Relaxed structures from a DFT study of an O vacancy in amorphous In-Ga oxide (In:Ga = 1:1)

They can include metastable forms and reference structures, such as a clean host or a free molecule. Learned potentials proposed many of the starting structures, and made any amorphous part.

A periodic cell (Ga36In36O107, charge +2), relaxed in r2SCAN:
179
Lattice="13.2648 0 0 0 13.2648 0 0 0 13.2648" pbc="T T T"
Ga 9.805 1.839 0.033
In 3.413 6.848 0.09
In 3.653 0.341 0.171
In 3.372 3.496 0.19
Ga 6.587 2.205 0.327
O 1.282 3.788 0.41
Ga 6.926 6.137 0.434
O 8.022 7.671 0.434
In 7.624 9.824 0.586
O 7.796 12.026 0.79
In 12.857 2.494 0.947
O 11.826 8.191 0.948
O 8.227 2.123 1.065
O 5.292 3.216 1.078
O 9.588 9.623 1.134
O 4.488 11.988 1.122
O 2.807 1.679 1.508
O 3.384 5.24 1.46
O 10.782 2.524 1.618
O 10.011 5.311 1.56
In 9.958 7.518 1.633
O 4.215 8.047 1.609
In 0.476 8.506 1.654
In 4.062 10.075 1.671
Ga 10.418 11.273 1.705
In 0.844 12.071 1.666
Ga 6.233 12.246 1.719
O 1.901 10.107 1.807
O 13.226 0.69 2.004
O 6.702 5.71 2.22
O 12.298 11.157 2.176
O 6.321 10.394 2.251
O 9.961 12.984 2.334
In 1.519 4.853 2.465
O 0.692 6.717 2.602
O 6.412 0.492 2.721
O 13.251 3.514 2.756
Ga 10.216 3.863 2.809
In 5.006 4.261 2.841
In 8.417 1.078 2.884
In 11.596 0.513 3.266
Ga 2.455 1.87 3.283
O 10.309 10.301 3.521
O 3.002 3.62 3.587
Ga 7.388 6.711 3.645
O 9.15 7.531 3.625
In 4.288 7.623 3.66
O 1.616 12.101 3.654
O 8.905 2.969 3.788
O 0.119 9.183 3.813
O 4.142 9.897 3.8
Ga 12.098 10.511 3.981
O 6.289 8.062 4.137
In 2.061 10.088 4.094
O 5.952 2.991 4.324
O 11.031 4.638 4.273
O 4.499 5.657 4.316
O 3.52 0.879 4.411
In 6.128 10.198 4.506
In 5.538 0.91 4.612
O 2.445 7.926 4.643
O 1.042 1.67 4.674
O 11.353 1.947 4.684
In 0.386 7.107 4.651
In 12.83 3.502 4.792
O 1.197 5.148 4.822
Ga 9.633 9.225 4.819
O 12.327 12.261 4.787
O 8.787 0.594 4.949
Ga 0.73 13.082 4.913
O 7.807 5.514 5.002
O 6.181 12.247 5.178
Ga 3.017 5.001 5.289
In 9.917 6.066 5.286
Ga 9.605 2.235 5.436
O 11.743 7.091 5.382
Ga 6.896 3.986 5.54
O 8.156 10.213 5.473
O 11.418 9.888 5.804
In 8.111 12.285 6.09
In 2.657 1.565 6.247
O 2.151 10.014 6.163
O 9.486 8.047 6.345
O 8.007 2.863 6.493
O 2.815 3.66 6.589
O 3.421 6.427 6.63
Ga 2.555 8.16 6.561
O 5.814 9.344 6.572
O 1.613 13.009 6.554
O 4.683 1.452 6.845
O 12.897 4.005 6.939
O 5.711 4.389 7.001
O 0.799 7.664 6.954
In 11.613 11.528 7.015
In 11.601 8.189 7.121
O 12.137 0.251 7.223
O 10.434 2.506 7.186
In 7.722 8.79 7.188
O 9.923 5.314 7.293
Ga 2.061 11.388 7.3
O 9.746 12.447 7.467
In 5.197 6.349 7.602
Ga 1.307 3.818 7.726
Ga 11.229 4.068 7.79
O 3.843 11.601 7.765
Ga 4.91 3.012 7.921
O 7.187 6.835 7.851
Ga 4.765 10.012 7.862
O 7.056 12.358 7.922
Ga 10.59 0.883 8.12
O 3.508 8.668 8.124
O 1.519 2.022 8.193
O 0.396 11.293 8.176
In 5.206 13.161 8.208
Ga 7.97 2.611 8.324
Ga 8.586 5.784 8.51
Ga 0.769 6.842 8.609
O 11.271 9.813 8.646
In 0.246 0.322 8.692
O 12.201 6.916 8.66
O 1.705 5.262 8.841
O 6.27 2.116 8.861
O 8.946 1.219 9.009
O 8.078 9.766 9.009
Ga 8.292 12.747 9.28
O 3.792 3.448 9.354
O 8.171 4.161 9.397
O 11.354 4.187 9.618
O 11.642 0.96 9.747
O 4.683 6.166 9.668
O 5.219 9.978 9.662
O 4.146 0.576 9.795
O 9.394 6.756 9.811
Ga 9.763 9.989 9.768
In 13.176 10.035 9.815
O 1.374 8.056 9.901
Ga 3.214 5.077 9.998
In 2.518 1.925 10.236
In 3.244 9.168 10.196
O 9.626 11.786 10.187
O 1.41 0.203 10.332
In 11.355 6.187 10.391
Ga 6.846 9.711 10.46
O 6.966 12.998 10.571
O 1.845 10.556 10.701
In 5.676 1.421 10.875
O 0.782 3.057 10.858
In 11.93 2.686 10.959
O 6.986 7.912 10.952
O 12.685 11.691 11.053
O 0.052 5.994 11.193
Ga 5.437 6.982 11.176
Ga 8.113 3.982 11.278
O 12.447 8.745 11.305
O 9.564 9.024 11.344
Ga 8.73 7.264 11.545
Ga 1.188 12.087 11.482
In 10.97 12.838 11.549
Ga 0.627 7.665 11.621
O 4.059 8.104 11.714
O 6.763 2.905 11.837
O 2.721 5.079 11.774
Ga 0.794 4.512 12.018
O 7.104 10.656 11.995
O 3.685 1.962 12.05
O 7.891 5.584 12.146
O 9.128 0.459 12.229
O 9.682 3.439 12.154
O 10.421 6.51 12.277
Ga 7.576 12.619 12.298
O 11.635 1.378 12.614
O 12.186 4.08 12.705
In 11.097 9.484 12.714
O 5.35 6.056 12.767
O 5.935 0.55 12.961
Ga 10.55 4.86 13.109
O 10.896 11.478 13.146
O 1.834 12.52 13.128
O 1.515 7.767 13.173

A periodic cell (Ga36In36O107, charge +2), relaxed in HSE06:
179
Lattice="13.2648 0 0 0 13.2648 0 0 0 13.2648" pbc="T T T"
Ga 9.794 1.86 0.008
In 3.41 6.852 0.097
In 3.647 0.339 0.175
In 3.348 3.478 0.205
Ga 6.572 2.212 0.334
O 1.262 3.772 0.403
Ga 6.928 6.167 0.446
O 8.02 7.689 0.484
In 7.62 9.831 0.604
O 7.777 12.024 0.792
In 12.835 2.5 0.95
O 11.804 8.199 0.974
O 8.216 2.093 1.056
O 5.276 3.218 1.087
O 9.582 9.641 1.14
O 4.486 11.978 1.107
O 3.357 5.233 1.437
O 2.814 1.663 1.518
O 10.767 2.574 1.568
O 10.019 5.336 1.554
O 4.182 8.063 1.617
In 0.473 8.487 1.65
In 9.941 7.537 1.664
In 4.041 10.084 1.685
Ga 10.439 11.271 1.699
In 0.839 12.072 1.666
Ga 6.221 12.24 1.72
O 1.883 10.097 1.806
O 13.195 0.684 1.979
O 6.693 5.719 2.227
O 12.298 11.181 2.199
O 6.312 10.397 2.255
O 9.972 12.967 2.359
In 1.509 4.857 2.462
O 0.688 6.718 2.612
O 6.426 0.474 2.73
O 13.248 3.522 2.752
Ga 10.205 3.871 2.795
In 4.993 4.26 2.842
In 8.428 1.06 2.872
In 11.618 0.466 3.284
Ga 2.468 1.875 3.288
O 10.33 10.264 3.529
O 2.992 3.628 3.563
O 9.138 7.526 3.643
O 1.634 12.094 3.636
Ga 7.374 6.71 3.659
In 4.279 7.632 3.658
O 8.912 2.946 3.767
O 0.124 9.184 3.815
O 4.137 9.903 3.8
Ga 12.104 10.504 3.995
O 6.271 8.063 4.143
In 2.057 10.083 4.093
O 5.946 2.99 4.328
O 11.012 4.63 4.271
O 4.468 5.664 4.288
O 3.536 0.904 4.426
In 6.119 10.2 4.516
In 5.545 0.904 4.598
O 11.351 1.936 4.649
O 2.446 7.93 4.649
O 1.053 1.657 4.658
In 0.385 7.111 4.653
In 12.816 3.495 4.771
O 1.192 5.16 4.809
Ga 9.63 9.232 4.837
O 12.362 12.255 4.787
O 8.762 0.589 4.946
Ga 0.766 13.071 4.906
O 7.808 5.505 5
O 6.184 12.249 5.179
Ga 3.004 5.022 5.288
In 9.922 6.069 5.283
Ga 9.605 2.216 5.414
O 11.746 7.091 5.394
Ga 6.901 3.974 5.54
O 8.153 10.218 5.477
O 11.429 9.894 5.828
In 8.104 12.287 6.099
O 2.163 10.023 6.155
In 2.657 1.576 6.25
O 9.486 8.057 6.356
O 8.019 2.869 6.497
O 1.644 13.007 6.54
O 2.784 3.667 6.565
O 3.454 6.447 6.624
Ga 2.557 8.168 6.564
O 5.83 9.372 6.592
O 4.669 1.453 6.871
O 12.893 3.987 6.914
O 5.71 4.37 7.003
O 0.81 7.659 6.955
In 11.618 11.513 7.046
In 11.6 8.191 7.124
O 12.151 0.216 7.246
O 10.447 2.478 7.154
In 7.72 8.787 7.196
O 9.924 5.298 7.279
Ga 2.073 11.389 7.299
O 9.753 12.445 7.45
In 5.205 6.31 7.616
Ga 1.297 3.817 7.717
Ga 11.226 4.041 7.761
O 7.185 6.827 7.835
O 3.852 11.598 7.782
Ga 4.923 2.997 7.942
Ga 4.765 10.008 7.88
O 7.059 12.395 7.931
Ga 10.599 0.871 8.111
O 3.485 8.695 8.135
O 1.514 2.023 8.188
O 0.421 11.293 8.188
In 5.197 13.161 8.208
Ga 7.974 2.611 8.326
Ga 8.586 5.773 8.489
Ga 0.77 6.856 8.614
In 0.248 0.325 8.711
O 12.204 6.944 8.671
O 11.284 9.825 8.659
O 1.698 5.268 8.828
O 6.284 2.123 8.878
O 8.958 1.223 8.998
O 8.081 9.754 9.014
O 3.777 3.453 9.338
Ga 8.293 12.765 9.291
O 8.169 4.163 9.398
O 11.367 4.161 9.587
O 11.652 0.973 9.734
O 4.684 6.152 9.672
O 5.22 9.962 9.677
O 4.173 0.598 9.798
O 9.402 6.737 9.784
Ga 9.766 10 9.766
In 13.184 10.064 9.836
O 1.369 8.061 9.91
Ga 3.201 5.076 9.994
In 2.531 1.931 10.236
In 3.234 9.174 10.203
O 9.631 11.795 10.181
O 1.448 0.203 10.316
In 11.355 6.138 10.361
Ga 6.85 9.703 10.468
O 6.979 13.003 10.59
O 1.852 10.561 10.719
O 0.789 3.057 10.848
In 5.691 1.414 10.889
In 11.954 2.679 10.946
O 6.985 7.905 10.953
O 12.705 11.748 11.025
O 0.041 5.996 11.191
Ga 5.431 6.984 11.177
Ga 8.094 4.002 11.283
O 9.58 9.008 11.327
O 12.491 8.811 11.351
Ga 8.743 7.25 11.503
Ga 1.205 12.104 11.48
Ga 0.619 7.664 11.621
In 10.977 12.834 11.564
O 4.037 8.085 11.699
O 6.754 2.912 11.843
O 2.711 5.066 11.765
Ga 0.793 4.509 12.01
O 7.128 10.642 12.001
O 3.668 1.957 12.062
O 7.88 5.607 12.148
O 9.143 0.441 12.239
O 9.655 3.461 12.159
O 10.426 6.489 12.23
Ga 7.586 12.614 12.306
O 11.623 1.389 12.592
O 12.179 4.076 12.678
In 11.079 9.459 12.723
O 5.353 6.094 12.783
O 5.922 0.561 12.963
Ga 10.553 4.864 13.107
O 10.929 11.455 13.14
O 1.833 12.518 13.136
O 1.503 7.737 13.178

A periodic cell (Ga36In36O107, charge +2), relaxed in r2SCAN:
179
Lattice="13.2648 0 0 0 13.2648 0 0 0 13.2648" pbc="T T T"
In 3.585 0.291 0.011
In 3.533 6.815 0.036
In 3.346 3.454 0.283
O 8.089 4.782 0.307
Ga 6.996 3.249 0.401
O 1.172 3.758 0.54
In 7.639 9.872 0.64
Ga 7.028 6.234 0.763
O 11.863 8.21 0.829
In 12.754 2.454 0.85
O 8.06 7.77 0.893
O 9.681 9.855 0.885
O 7.789 12.222 0.917
O 8.226 2.012 0.968
O 5.339 3.296 1.129
O 4.181 12.01 1.223
Ga 10.7 11.351 1.33
O 2.813 1.594 1.442
O 3.306 5.25 1.438
Ga 5.981 12.4 1.425
O 10.441 5.535 1.635
O 4.159 8.014 1.634
In 0.521 8.495 1.569
In 4.056 10.034 1.636
In 0.875 12.084 1.635
O 10.732 2.446 1.67
O 1.886 10.101 1.786
In 10.068 7.811 1.878
O 13.184 0.722 1.983
O 6.215 10.478 2.083
O 12.361 11.075 2.14
O 10.104 12.761 2.322
In 8.316 0.553 2.441
In 1.409 4.878 2.454
O 6.414 5.862 2.482
O 6.262 0.495 2.625
O 0.609 6.74 2.599
Ga 10.862 4.052 2.661
O 12.747 3.843 2.869
In 4.872 4.32 2.881
Ga 2.55 1.762 3.226
In 11.54 0.59 3.258
O 10.525 9.517 3.31
O 2.838 3.565 3.419
O 1.638 12.133 3.605
O 9.052 7.392 3.744
In 4.307 7.624 3.667
Ga 7.278 6.76 3.82
O 0.204 9.173 3.839
O 4.164 9.923 3.77
Ga 12.082 10.379 3.901
In 2.104 10.111 4.067
O 5.936 3.074 4.31
O 10.003 4.079 4.316
O 6.239 8.167 4.287
O 4.35 5.65 4.4
In 6.14 10.317 4.444
O 3.593 0.914 4.452
O 8.848 0.895 4.529
In 5.618 1.002 4.53
O 1.074 1.635 4.575
O 11.483 1.958 4.739
In 0.373 7.152 4.657
O 2.478 7.903 4.663
O 12.303 12.205 4.714
O 1.155 5.153 4.784
Ga 9.635 9.156 4.841
In 13.089 3.354 4.918
Ga 0.704 13.059 4.865
O 6.325 12.37 5.061
O 7.616 5.584 5.208
Ga 9.703 2.431 5.329
In 9.771 5.977 5.251
O 8.25 10.324 5.303
Ga 2.92 5.112 5.435
O 11.694 6.864 5.359
Ga 6.755 4.026 5.636
O 11.394 9.849 5.72
In 8.217 12.464 5.901
O 2.347 10.055 6.133
In 2.713 1.541 6.288
O 7.998 2.834 6.35
O 9.437 8.062 6.386
O 1.653 13.012 6.446
O 2.641 3.636 6.53
Ga 2.611 8.215 6.559
O 5.896 9.651 6.568
O 3.342 6.425 6.778
O 4.709 1.516 6.927
O 0.83 7.713 6.893
In 11.702 11.522 6.89
O 12.914 3.986 6.959
O 10.443 2.553 7.124
O 5.643 4.402 7.106
In 11.507 8.093 7.082
O 9.874 12.576 7.117
O 9.93 5.341 7.228
In 7.691 8.88 7.176
Ga 2.144 11.445 7.245
O 12.272 0.226 7.268
In 5.155 6.373 7.723
Ga 1.289 3.75 7.835
Ga 11.217 4.117 7.762
O 3.885 11.727 7.786
O 7.167 12.518 7.79
O 7.132 6.938 7.89
Ga 4.793 10.135 7.888
Ga 10.676 0.909 8.001
O 0.477 11.207 8.037
Ga 4.977 2.992 8.086
O 3.663 8.672 8.108
Ga 8.062 2.594 8.198
O 1.505 1.966 8.261
In 5.315 13.235 8.285
Ga 8.569 5.845 8.447
Ga 0.841 6.82 8.515
O 11.304 9.826 8.499
O 12.287 6.926 8.612
In 0.219 0.213 8.88
O 9.044 1.221 8.906
O 6.401 2.157 8.922
O 1.677 5.219 8.903
O 8.043 9.897 8.986
O 8.382 4.129 9.184
Ga 8.302 12.826 9.235
O 3.743 3.485 9.374
O 9.562 7.03 9.432
O 11.411 4.287 9.562
Ga 9.797 10.063 9.594
O 11.647 1.081 9.716
In 13.235 9.976 9.656
O 5.215 10.147 9.705
O 4.258 0.716 9.831
O 4.711 6.134 9.761
O 1.518 7.935 9.853
O 9.747 11.878 9.937
Ga 3.205 5.107 10.08
In 3.362 9.062 10.23
O 1.677 0.083 10.268
In 2.523 1.949 10.265
In 11.387 6.262 10.348
Ga 6.848 9.921 10.495
O 7.001 13.029 10.518
O 12.777 11.862 10.595
O 1.845 10.4 10.719
O 7.508 5.855 10.935
In 11.819 2.812 10.959
O 0.73 3.006 10.993
In 5.728 1.443 11.05
Ga 8.068 4.119 11.066
Ga 8.708 7.375 11.084
Ga 5.779 6.816 11.221
O 7.021 8.226 11.163
O 12.524 8.701 11.152
O 9.642 9.099 11.153
O 0.006 5.998 11.287
Ga 1.225 11.995 11.386
In 11.028 12.877 11.365
Ga 0.725 7.647 11.56
O 4.253 7.983 11.682
O 6.794 3.021 11.808
O 2.674 5.047 11.849
O 9.64 3.438 11.947
O 10.124 6.457 12.045
O 3.684 2.025 12.068
Ga 0.714 4.505 12.108
O 7.225 10.798 12.06
O 9.186 0.347 12.202
Ga 7.543 12.674 12.316
In 11.13 9.387 12.545
O 11.577 1.396 12.563
O 12.021 4.121 12.758
O 5.784 0.196 12.888
O 5.562 6.096 12.921
O 11.38 11.456 12.876
O 1.711 12.533 13.044
Ga 10.211 4.94 13.131
O 1.609 7.784 13.113
Ga 9.758 1.865 13.152

A periodic cell (Ga36In36O107, charge +2), relaxed in HSE06:
179
Lattice="13.2648 0 0 0 13.2648 0 0 0 13.2648" pbc="T T T"
In 3.588 0.286 0.025
In 3.537 6.819 0.038
In 3.33 3.437 0.295
O 8.075 4.782 0.314
Ga 6.993 3.25 0.407
O 1.154 3.747 0.531
In 7.642 9.87 0.654
In 12.739 2.453 0.835
Ga 7.035 6.237 0.777
O 8.065 7.777 0.917
O 11.857 8.246 0.858
O 9.676 9.864 0.903
O 7.792 12.215 0.924
O 8.218 2.01 0.973
O 5.332 3.311 1.129
O 4.196 11.983 1.187
Ga 10.684 11.371 1.326
O 2.825 1.582 1.449
O 3.289 5.241 1.409
Ga 5.986 12.379 1.418
O 10.725 2.524 1.587
O 10.448 5.554 1.617
O 4.114 8.021 1.65
In 0.534 8.465 1.562
In 0.867 12.074 1.634
In 4.047 10.034 1.657
O 1.868 10.089 1.788
In 10.063 7.822 1.895
O 13.171 0.719 1.961
O 6.21 10.465 2.074
O 12.332 11.13 2.17
O 10.105 12.794 2.314
In 8.313 0.56 2.441
In 1.404 4.877 2.441
O 6.414 5.864 2.492
O 6.268 0.464 2.624
Ga 10.865 4.07 2.645
O 0.616 6.734 2.611
O 12.744 3.854 2.87
In 4.866 4.321 2.877
Ga 2.55 1.769 3.226
In 11.589 0.51 3.281
O 10.522 9.503 3.332
O 2.825 3.568 3.38
O 1.65 12.122 3.588
In 4.295 7.626 3.671
Ga 7.269 6.759 3.833
O 9.046 7.387 3.76
O 0.202 9.167 3.837
O 4.16 9.931 3.778
Ga 12.081 10.364 3.906
In 2.096 10.1 4.066
O 5.926 3.061 4.309
O 10.012 4.084 4.304
O 6.219 8.163 4.287
O 4.319 5.649 4.371
O 3.595 0.943 4.461
O 8.808 0.895 4.531
In 5.614 0.986 4.503
In 6.131 10.306 4.47
O 1.073 1.625 4.565
O 11.47 1.954 4.673
In 0.371 7.147 4.662
O 2.477 7.91 4.671
O 12.341 12.198 4.727
O 1.154 5.156 4.783
In 13.086 3.337 4.894
Ga 9.623 9.163 4.856
Ga 0.748 13.043 4.868
O 6.315 12.366 5.069
O 7.618 5.569 5.201
In 9.776 5.972 5.246
Ga 9.704 2.417 5.301
O 8.237 10.33 5.296
Ga 2.911 5.139 5.443
O 11.689 6.881 5.372
Ga 6.761 4.007 5.628
O 11.395 9.859 5.731
In 8.2 12.461 5.912
O 2.323 10.065 6.125
In 2.714 1.556 6.294
O 8.012 2.843 6.353
O 9.435 8.081 6.404
O 1.685 13.014 6.443
O 2.631 3.646 6.516
Ga 2.608 8.228 6.566
O 5.912 9.644 6.598
O 3.392 6.453 6.765
O 12.913 3.963 6.929
O 0.844 7.691 6.892
In 11.705 11.516 6.905
O 4.687 1.514 6.954
O 10.466 2.526 7.083
O 5.647 4.374 7.101
In 11.502 8.105 7.087
O 9.879 12.576 7.085
O 9.935 5.322 7.214
In 7.692 8.863 7.207
O 12.277 0.198 7.292
Ga 2.153 11.445 7.253
Ga 11.218 4.087 7.73
In 5.177 6.322 7.73
Ga 1.285 3.754 7.822
O 3.897 11.722 7.791
O 7.16 12.534 7.807
O 7.138 6.914 7.878
Ga 4.797 10.13 7.907
Ga 10.674 0.897 7.986
Ga 4.977 2.98 8.102
O 3.617 8.72 8.122
O 0.493 11.216 8.057
Ga 8.052 2.593 8.197
O 1.505 1.974 8.257
In 5.303 13.238 8.283
Ga 8.577 5.824 8.434
Ga 0.836 6.838 8.529
O 11.312 9.844 8.51
O 12.284 6.972 8.631
In 0.215 0.23 8.898
O 9.046 1.221 8.881
O 6.404 2.156 8.928
O 1.677 5.23 8.879
O 8.052 9.886 9
O 8.377 4.122 9.187
Ga 8.297 12.842 9.247
O 3.733 3.49 9.367
O 9.562 7 9.424
O 11.424 4.262 9.529
Ga 9.804 10.074 9.604
O 11.642 1.084 9.708
In 13.238 10.014 9.68
O 5.222 10.13 9.718
O 4.276 0.729 9.838
O 4.712 6.124 9.756
O 1.517 7.94 9.867
O 9.744 11.888 9.94
Ga 3.195 5.11 10.073
In 3.353 9.07 10.238
O 1.678 0.105 10.27
In 2.534 1.955 10.265
In 11.379 6.215 10.322
Ga 6.853 9.913 10.509
O 7.019 13.039 10.542
O 12.79 11.894 10.615
O 1.861 10.425 10.714
In 11.839 2.807 10.944
O 7.501 5.85 10.938
O 0.736 3.014 10.973
In 5.735 1.429 11.069
Ga 8.059 4.119 11.074
Ga 8.715 7.361 11.068
O 9.669 9.08 11.145
Ga 5.779 6.816 11.223
O 7.032 8.215 11.154
O 12.568 8.776 11.199
O 13.257 6.008 11.275
Ga 1.244 12.013 11.389
In 11.027 12.887 11.373
Ga 0.715 7.651 11.559
O 4.236 7.967 11.666
O 6.792 3.011 11.814
O 2.66 5.042 11.833
O 9.631 3.45 11.951
O 10.131 6.437 12.015
O 3.671 2.014 12.081
Ga 0.714 4.508 12.091
O 7.243 10.788 12.071
O 9.197 0.351 12.222
Ga 7.558 12.67 12.33
O 11.581 1.406 12.541
In 11.126 9.39 12.559
O 12.028 4.124 12.716
O 5.784 0.187 12.891
O 5.569 6.137 12.935
O 11.351 11.455 12.873
Ga 10.231 4.939 13.12
O 1.601 7.754 13.113
O 1.72 12.523 13.056
Ga 9.757 1.889 13.15

A periodic cell (Ga36In36O107, charge +2), relaxed in r2SCAN:
179
Lattice="13.2648 0 0 0 13.2648 0 0 0 13.2648" pbc="T T T"
Ga 9.807 1.875 0.009
In 3.619 0.319 0.144
In 3.436 6.808 0.075
In 3.349 3.461 0.211
Ga 6.573 2.214 0.318
O 1.27 3.775 0.417
Ga 6.991 6.212 0.496
In 7.602 9.844 0.578
O 8.051 7.748 0.67
O 7.783 12.049 0.774
In 12.835 2.487 0.947
O 11.826 8.217 0.946
O 8.218 2.129 1.039
O 9.618 9.834 0.998
O 5.254 3.157 1.097
O 4.489 11.973 1.072
Ga 10.466 11.457 1.417
O 2.768 1.632 1.501
O 3.378 5.219 1.465
O 10.765 2.519 1.606
O 10.056 5.374 1.597
O 4.173 8.046 1.593
In 0.506 8.443 1.624
In 4.037 10.073 1.645
In 0.789 12.043 1.648
Ga 6.221 12.252 1.708
O 1.862 10.1 1.764
In 10.013 7.824 1.918
O 13.181 0.66 1.972
O 6.672 5.652 2.237
O 6.314 10.407 2.244
O 12.166 11.264 2.255
O 9.917 12.952 2.336
In 1.514 4.822 2.476
O 0.649 6.671 2.597
O 6.394 0.495 2.705
O 13.247 3.481 2.758
Ga 10.22 3.891 2.78
In 4.999 4.226 2.845
In 8.396 1.106 2.861
In 11.589 0.429 3.272
Ga 2.447 1.825 3.282
O 10.466 9.546 3.391
O 2.994 3.576 3.581
In 4.267 7.593 3.632
O 1.579 12.075 3.625
Ga 7.325 6.622 3.688
O 9.061 7.365 3.74
O 8.913 2.974 3.772
O 0.15 9.161 3.785
O 4.132 9.887 3.765
Ga 12.039 10.381 3.946
O 6.255 8.027 4.127
In 2.061 10.073 4.077
O 5.939 2.946 4.332
O 11.034 4.571 4.304
O 4.483 5.628 4.309
O 3.513 0.837 4.41
In 6.136 10.163 4.474
In 5.53 0.87 4.61
In 0.368 7.075 4.648
O 2.437 7.891 4.621
O 1.027 1.622 4.663
O 11.354 1.87 4.678
In 12.826 3.436 4.788
O 1.194 5.12 4.812
O 12.301 12.172 4.809
O 8.776 0.578 4.909
Ga 9.653 9.089 4.922
Ga 0.702 13.034 4.908
O 7.748 5.461 5.072
O 6.199 12.209 5.148
Ga 3.009 4.967 5.288
In 9.897 5.991 5.292
Ga 9.605 2.216 5.405
O 11.714 7.079 5.38
O 8.208 10.183 5.435
Ga 6.865 3.928 5.568
O 11.359 9.882 5.794
O 2.242 9.988 6.139
In 8.121 12.264 6.064
In 2.646 1.523 6.248
O 8.005 2.818 6.502
O 9.478 7.981 6.455
Ga 2.576 8.131 6.535
O 5.839 9.371 6.548
O 1.629 12.965 6.512
O 2.809 3.618 6.584
O 3.411 6.389 6.628
O 4.677 1.418 6.85
O 12.911 3.98 6.928
O 0.811 7.658 6.93
O 5.69 4.36 7.018
In 11.638 11.53 6.975
O 10.452 2.484 7.141
In 11.598 8.166 7.13
In 7.706 8.774 7.206
O 12.184 0.234 7.258
O 9.914 5.263 7.286
Ga 2.09 11.365 7.266
O 9.768 12.458 7.42
In 5.177 6.319 7.619
Ga 1.309 3.773 7.733
Ga 11.24 4.036 7.761
Ga 4.773 9.997 7.842
O 3.854 11.585 7.785
Ga 4.898 2.977 7.925
O 7.157 6.827 7.875
O 7.073 12.358 7.901
Ga 10.607 0.881 8.087
O 3.556 8.616 8.103
O 0.425 11.227 8.105
O 1.51 1.98 8.203
In 5.221 13.144 8.225
Ga 7.976 2.614 8.338
Ga 8.577 5.771 8.48
Ga 0.8 6.813 8.576
O 12.235 6.894 8.642
O 11.285 9.8 8.618
In 0.229 0.245 8.786
O 1.725 5.233 8.831
O 6.279 2.111 8.861
O 8.97 1.223 8.998
O 8.079 9.776 9.001
Ga 8.298 12.761 9.258
O 3.801 3.441 9.363
O 8.168 4.172 9.416
O 11.356 4.169 9.585
O 5.235 9.959 9.645
O 11.634 1.011 9.737
O 4.705 6.147 9.697
O 9.424 6.767 9.736
Ga 9.778 10.006 9.722
O 4.173 0.589 9.796
In 13.207 10.013 9.756
O 1.409 8.03 9.864
Ga 3.224 5.069 10.011
O 9.638 11.798 10.146
In 2.527 1.932 10.228
In 3.27 9.14 10.177
O 1.525 0.163 10.317
In 11.381 6.146 10.349
Ga 6.859 9.72 10.457
O 6.983 13.023 10.552
O 1.85 10.504 10.716
O 12.733 11.816 10.775
In 5.687 1.452 10.872
O 0.789 3.056 10.868
In 11.932 2.727 10.968
O 7.02 7.93 10.985
O 0.08 5.984 11.158
Ga 5.476 6.978 11.196
Ga 8.119 4.035 11.309
O 12.511 8.776 11.286
O 9.574 9.037 11.297
In 11.003 12.886 11.444
Ga 8.789 7.263 11.452
Ga 1.2 12.058 11.451
Ga 0.662 7.653 11.582
O 4.078 8.088 11.708
O 6.758 2.953 11.842
O 2.737 5.069 11.788
Ga 0.796 4.515 12.03
O 7.103 10.679 11.981
O 3.676 1.952 12.053
O 9.689 3.495 12.173
O 7.939 5.658 12.18
O 10.463 6.542 12.195
O 9.17 0.428 12.251
Ga 7.564 12.645 12.285
O 11.641 1.4 12.592
O 12.184 4.12 12.707
In 11.105 9.422 12.664
O 5.415 6.092 12.809
O 5.945 0.559 12.928
O 11.214 11.489 12.991
Ga 10.567 4.953 13.148
O 1.793 12.489 13.114
O 1.526 7.71 13.15
